Relaxed surfaces of Ca4Ta6O19 (I23)

Miller indices refer to the conventional cell with roughly a = 9.3 Å. A slab's termination, or an adsorbate's site, needn't be the most stable one. Unless it was free, the lattice is the bulk crystal's, which may come from another functional.

A (110) slab (16 Ca, 76 O and 24 Ta atoms), relaxed in r2SCAN+rVV10 with the first 44 atoms held:
116
Lattice="9.2223 0 0 0 13.0423 0 0 0 28.0623" pbc="T T F"
Ta 0 1.094 11.864
Ta 4.611 7.615 11.864
O 7.616 2.021 12.483
O 3.005 8.542 12.483
Ca 3.314 0 12.605
Ca 7.925 6.521 12.605
O 2.64 4.242 12.741
O 7.251 10.763 12.741
O 1.607 1.712 12.791
O 6.218 8.233 12.791
Ta 4.611 4.354 12.937
Ta 0 10.876 12.937
O 6.583 4.551 13.05
O 1.971 11.072 13.05
O 4.611 2.36 13.13
O 0 4.161 13.13
O 0 8.881 13.13
O 4.611 10.683 13.13
O 4.393 6.263 13.301
O 9.004 12.784 13.301
Ta 1.547 3.261 14.031
Ta 7.675 3.261 14.031
Ta 3.064 9.782 14.031
Ta 6.158 9.782 14.031
O 4.393 0.258 14.762
O 9.004 6.779 14.762
O 0 2.36 14.932
O 4.611 4.161 14.932
O 4.611 8.881 14.932
O 0 10.683 14.932
O 6.583 1.97 15.013
O 1.971 8.491 15.013
Ta 4.611 2.167 15.125
Ta 0 8.688 15.125
O 2.64 2.279 15.321
O 1.607 4.809 15.271
O 7.251 8.8 15.321
O 6.218 11.33 15.271
Ca 7.925 0 15.457
Ca 3.314 6.521 15.457
O 7.616 4.5 15.58
O 3.005 11.021 15.58
Ta 0 5.427 16.198
Ta 4.611 11.948 16.198
O 3.073 1.631 7.399
O 3.92 9.726 7.601
O 0.641 3.613 7.905
O 7.012 8.503 8.044
Ta 2.57 3.182 8.145
O 3.879 4.51 8.34
O 1.143 11.414 8.337
O 9.077 0.638 8.424
O 4.674 7.044 8.436
Ta 2.144 9.803 8.42
O 1.059 8.335 8.599
Ta 5.309 8.739 8.564
Ta 8.589 2.38 8.774
O 6.783 5.187 8.778
O 6.803 2.38 8.859
Ca 8.34 6.878 8.86
O 7.274 11.188 9.066
Ca 2.811 0.256 9.229
Ta 5.178 5.444 9.557
Ta 8.82 11.96 9.56
O 2.493 2.601 9.844
O 2.669 9.964 10.094
O 5.19 9.087 10.416
O 9.145 2.661 10.532
O 3.517 6.535 10.729
O 1.138 0.03 10.756
O 4.483 0.039 10.754
O 7.797 0.087 10.791
O 0.088 6.445 10.846
Ca 5.846 1.847 10.884
O 6.069 6.563 10.921
O 4.918 4.071 11.004
Ca 1.311 4.611 10.993
Ca 1.319 8.295 11.023
O 0.048 10.655 10.984
Ca 5.878 11.324 10.95
Ca 5.93 4.747 17.039
Ca 1.267 1.718 17.112
O 4.66 2.387 17.079
O 1.458 6.479 17.142
Ca 5.922 8.432 17.069
O 0.307 8.971 17.058
O 4.699 6.598 17.216
Ca 1.235 11.195 17.178
O 8.128 6.507 17.334
O 3.186 12.955 17.271
O 5.749 13.012 17.307
O 9.094 13.003 17.309
O 4.534 10.382 17.53
O 0.579 3.955 17.646
O 7.281 3.078 17.968
O 7.104 10.441 18.218
Ta 4.209 1.083 18.502
Ta 0.567 7.598 18.505
Ca 7.422 12.786 18.834
O 2.663 1.854 18.996
Ca 3.729 6.164 19.202
O 2.192 10.663 19.203
O 2.172 7.855 19.284
Ta 3.978 10.663 19.289
Ta 0.698 4.303 19.498
O 5.67 4.708 19.463
Ta 6.755 3.239 19.642
O 0.063 5.999 19.626
O 4.466 12.404 19.638
O 5.754 1.628 19.725
O 8.49 8.532 19.722
Ta 7.181 9.86 19.917
O 2.401 4.539 20.019
O 5.252 9.429 20.157
O 8.531 3.316 20.461
O 7.684 11.411 20.663

A (110) slab (8 Ca, 38 O and 12 Ta atoms), relaxed in r2SCAN+rVV10 with the first 24 atoms held:
58
Lattice="7.9867 0 0 -2.6622 7.53 0 0 0 28.1129" pbc="T T F"
O 0.723 5.404 11.803
O 0 0 12.061
Ca 2.246 0 12.061
Ca -0.749 2.118 12.061
O 1.927 2.725 12.061
O 3.398 4.805 12.061
O 4.854 2.482 12.319
Ta 1.769 4.396 13.155
O 0.085 3.62 13.773
Ca 4.576 6.471 13.895
O 3.385 0.84 14.031
O 2.192 6.065 14.082
Ta 4.431 2.514 14.228
O 5.409 4.237 14.34
O 6.06 1.362 14.421
O -0.736 6.168 14.421
O 2.747 3.438 14.591
Ta -0.893 4.384 15.321
Ta 0.893 6.91 15.321
O 4.988 7.501 16.052
O 4.589 2.403 16.222
O 0.736 5.127 16.222
O -0.47 2.747 16.303
Ta 6.218 1.251 16.415
O 6.269 4.592 7.591
O 2.983 0.236 7.7
O 5.078 2.045 7.726
O 0.656 5.171 8.006
Ta -1.039 6.417 8.028
O 5.323 7.199 8.132
Ta 6.138 3.199 8.846
Ta 4.402 0.687 8.917
O 2.463 3.797 9.575
O 2.267 6.533 9.588
Ta 0.976 4.93 9.775
O 6.036 1.419 9.912
O -0.243 3.385 9.917
O -0.798 6.258 9.87
O 4.998 4.099 10.008
Ca 4.524 6.623 10.202
O 3.316 1.301 10.315
Ta 3.535 3.167 11.025
O 2.317 0.314 16.511
Ca 1.782 2.595 16.65
O 2.312 7.244 16.65
O 6.074 5.061 16.872
Ta -1.698 6.895 17.605
Ca 4.71 3.761 18.191
O 0.467 1.09 18.314
O 5.942 1.757 18.359
O 2.548 3.437 18.618
Ca 1.711 5.771 18.566
O 4.659 6.299 18.749
O -0.396 6.658 18.92
Ta 6.752 0.441 19.585
Ca 1.928 1.454 19.886
O 2.489 7.285 20.151
O -0.123 1.035 20.904

A (100) slab (20 Ca, 95 O and 30 Ta atoms), relaxed in r2SCAN+rVV10 with the first 49 atoms held:
145
Lattice="9.2223 0 0 0 9.2223 0 0 0 38.7439" pbc="T T F"
O 1.971 1.607 14.979
O 7.251 7.616 14.979
O 0 0 16.035
Ca 3.314 3.314 16.058
Ca 5.908 5.908 16.058
Ta 0 4.611 16.308
O 9.004 2.64 16.367
O 0.218 6.583 16.367
O 6.218 0.218 16.732
O 3.005 9.004 16.732
O 1.607 4.393 17.4
O 7.616 4.829 17.4
Ta 4.611 0 17.825
O 4.393 1.971 17.765
O 4.829 7.251 17.765
Ca 7.925 1.297 18.075
O 4.611 4.611 18.098
Ca 1.297 7.925 18.075
O 6.583 3.005 19.154
O 2.64 6.218 19.154
O 0 0 19.372
O 3.337 0 19.372
O 5.885 0 19.372
Ta 4.611 3.064 19.372
O 0 3.337 19.372
Ta 1.547 4.611 19.372
Ta 7.675 4.611 19.372
O 0 5.885 19.372
Ta 4.611 6.158 19.372
O 2.64 3.005 19.59
O 6.583 6.218 19.59
O 4.611 4.611 20.646
Ca 1.297 1.297 20.669
Ca 7.925 7.925 20.669
Ta 4.611 0 20.919
O 4.829 1.971 20.978
O 4.393 7.251 20.978
O 7.616 4.393 21.343
O 1.607 4.829 21.343
O 3.005 0.218 22.012
O 6.218 9.004 22.012
O 0.218 2.64 22.377
Ta 0 4.611 22.436
O 9.004 6.583 22.377
O 0 0 22.709
Ca 5.908 3.314 22.686
Ca 3.314 5.908 22.686
O 7.251 1.607 23.765
O 1.971 7.616 23.765
O 6.182 0.24 7.287
O 3.04 8.982 7.287
Ta 4.611 0 8.179
O 4.49 1.884 8.658
O 4.732 7.338 8.658
Ca 7.546 1.105 8.883
O 4.611 4.611 8.884
Ca 1.676 8.118 8.883
O 6.628 3.126 9.694
O 2.594 6.097 9.694
O 0 0 10.037
Ta 4.518 3.094 10.042
O 0.051 3.384 10.043
O 9.171 5.838 10.043
Ta 4.704 6.128 10.042
O 3.233 0.047 10.116
O 5.99 9.175 10.116
O 2.562 3.098 10.219
O 6.66 6.125 10.219
Ta 7.689 4.495 10.37
Ta 1.534 4.728 10.37
Ca 1.36 1.245 11.355
Ca 7.863 7.977 11.355
Ta 4.611 0 11.451
O 4.611 4.611 11.468
O 4.855 1.969 11.628
O 4.367 7.253 11.628
O 7.571 4.263 12.196
O 1.652 4.959 12.196
O 3.071 0.229 12.791
O 6.151 8.993 12.791
O 0.27 2.675 13.138
O 8.952 6.547 13.138
Ta 0 4.611 13.337
Ca 5.717 3.197 13.422
Ca 3.505 6.026 13.422
O 0 0 13.474
O 7.27 1.606 14.514
O 1.952 7.616 14.514
Ta 3.076 0.006 14.715
Ta 6.146 9.216 14.715
O 4.619 1.29 14.766
Ta 0.003 1.534 14.754
O 1.283 4.592 14.773
O 4.611 4.611 14.765
O 7.939 4.631 14.773
Ta 9.22 7.688 14.754
O 4.603 7.932 14.766
Ta 6.146 0.006 24.029
O 4.603 1.29 23.977
Ta 9.22 1.534 23.99
O 1.283 4.631 23.97
O 4.611 4.611 23.979
O 7.939 4.592 23.97
Ta 0.003 7.688 23.99
O 4.619 7.932 23.977
Ta 3.076 9.216 24.029
O 1.952 1.606 24.23
O 7.27 7.616 24.23
O 0 0 25.27
Ca 3.505 3.197 25.322
Ca 5.717 6.026 25.322
Ta 0 4.611 25.406
O 8.952 2.675 25.606
O 0.27 6.547 25.606
O 6.151 0.229 25.953
O 3.071 8.993 25.953
O 1.652 4.263 26.547
O 7.571 4.959 26.547
O 4.367 1.969 27.116
O 4.855 7.253 27.116
Ta 4.611 0 27.293
O 4.611 4.611 27.276
Ca 7.863 1.245 27.389
Ca 1.36 7.977 27.389
Ta 1.534 4.495 28.374
Ta 7.689 4.728 28.374
O 6.66 3.098 28.525
O 2.562 6.125 28.525
O 5.99 0.047 28.628
O 3.233 9.175 28.628
O 0 0 28.707
Ta 4.704 3.094 28.701
O 9.171 3.384 28.701
O 0.051 5.838 28.701
Ta 4.518 6.128 28.701
O 2.594 3.126 29.05
O 6.628 6.097 29.05
Ca 1.676 1.105 29.861
O 4.611 4.611 29.86
Ca 7.546 8.118 29.861
O 4.732 1.884 30.085
O 4.49 7.338 30.085
Ta 4.611 0 30.565
O 3.04 0.24 31.457
O 6.182 8.982 31.457

A (211) slab (20 Ca, 95 O and 30 Ta atoms), relaxed in r2SCAN+rVV10 with the first 57 atoms held:
145
Lattice="7.9867 0 0 0 13.0423 0 0 0 33.6627" pbc="T T F"
O 5.409 4.242 13.212
Ta 7.094 3.261 13.359
Ta 1.769 5.427 13.371
O 6.047 11.072 13.579
O 3.398 6.521 13.78
O 6.047 1.712 14.026
Ta 0.893 8.688 13.991
O 0.736 2.36 14.102
O 0.736 10.683 14.102
O 0.723 6.779 14.379
Ca 1.913 0 14.858
O 2.192 4.5 15.04
O 7.251 4.161 15.142
O 7.251 8.881 15.142
O 7.516 12.784 15.222
Ta 7.094 10.876 15.254
Ca 4.576 4.687 15.446
Ca 4.576 8.355 15.446
O 4.589 0 15.464
O 2.192 8.8 15.487
Ta 6.218 1.094 15.873
Ta 0.893 3.261 15.885
O 2.326 1.97 16.211
O 5.409 10.512 16.177
O 2.747 11.33 16.36
O 4.988 2.53 16.475
O 5.324 6.521 16.505
Ca 7.571 6.521 16.505
O 7.65 2.021 16.828
O 0.085 10.763 16.977
Ta 1.769 9.782 17.124
Ta 4.431 11.948 17.136
O 0.723 4.551 17.344
O 6.06 0 17.545
Ta 3.555 2.167 17.756
O 0.723 8.233 17.791
O 3.398 4.161 17.867
O 3.398 8.881 17.867
O 3.385 0.258 18.144
Ca 4.576 6.521 18.623
O 4.854 11.021 18.805
O 1.927 2.36 18.907
O 1.927 10.683 18.907
Ta 1.769 4.354 19.019
O 2.192 6.263 18.987
Ca 7.238 1.834 19.211
O 7.251 6.521 19.229
Ca 7.238 11.208 19.211
O 4.854 2.279 19.252
Ta 0.893 7.615 19.638
Ta 3.555 9.782 19.65
O 0.085 3.991 19.942
O 4.988 8.491 19.976
O 5.409 4.809 20.125
O 7.65 9.051 20.24
O 0 0 20.27
Ca 2.246 0 20.27
O 1.135 9.37 6.944
O 5.031 4.6 7.225
O 1.283 12.65 7.274
O 2.182 4.963 7.541
O 2.476 2.197 7.64
O 4.86 8.637 7.857
Ta 1.372 10.857 7.919
Ta 3.564 3.837 7.987
Ca 7.158 8.463 8.103
Ca 7.082 4.666 8.186
Ta 1.133 1.18 8.453
O 5.166 11.24 8.61
O 5.033 2.362 8.73
O 7.764 10.712 8.798
O 7.197 0.384 8.932
O 7.946 2.681 8.923
O 7.861 6.598 9.064
Ca 2.101 6.412 9.244
Ta 4.416 9.533 9.339
O 2.626 10.553 9.287
O 3.415 4.488 9.793
Ta 6.415 11.906 9.82
O 1.817 0.619 10.014
Ta 6.272 2.055 10.026
O 6.158 4.166 10.348
O 3.32 8.196 10.257
O 6.06 8.879 10.254
O 5.729 0.302 10.838
O 4.835 10.862 11.117
Ca 7.155 6.519 11.191
O 7.502 11.155 11.284
O 4.621 2.362 11.387
Ta 4.514 4.236 11.434
O 4.826 6.268 11.459
O 7.495 2.289 11.724
O 1.884 6.541 11.706
Ca 1.929 11.234 11.675
Ca 1.914 1.906 11.914
Ta 3.559 7.572 12.106
Ta 6.218 9.839 12.096
O 2.772 4.049 12.399
O 7.636 8.548 12.417
O 0.091 4.817 12.621
O 2.307 9.059 12.704
O 2.64 13.01 12.821
Ca 4.865 0.052 12.896
O 4.936 8.647 12.986
O 2.88 4.195 20.632
O 2.324 8.508 20.566
Ta 4.565 3.201 20.908
Ta 7.067 5.484 20.903
O 3.359 10.979 21.201
O 0.767 6.502 21.305
Ta 6.177 8.824 21.507
O 3.36 1.721 21.636
O 5.963 10.722 21.598
O 6.056 2.283 21.712
O 6.089 6.826 21.904
Ca 6.821 0.03 22.208
O 7.595 4.456 22.502
Ca 1.959 4.587 22.578
O 4.679 4.222 22.714
O 4.45 8.833 22.687
Ca 1.798 8.105 23.013
O 7.508 8.886 22.972
O 4.601 12.761 22.99
Ta 4.366 10.766 23.073
O 0.517 12.251 23.352
Ta 3.733 1.348 23.523
Ta 6.278 3.531 23.626
O 2.309 2.713 23.846
O 2.471 6.189 23.942
Ca 4.755 6.503 23.944
O 7.609 2.097 23.993
O 2.783 10.792 24.18
O 5.749 10.582 24.294
O 5.066 2.177 24.472
O 2.666 0.45 24.806
Ta 7.137 9.077 24.844
O 6.425 4.866 24.85
Ta 1.266 11.873 24.914
O 0.605 7.934 25.129
Ta 1.074 1.976 25.161
O 5.81 7.956 25.342
Ca 0.691 5.745 25.417
O 0.192 10.559 25.691
O 0.611 0.308 26.032
O 0.964 3.452 26.171
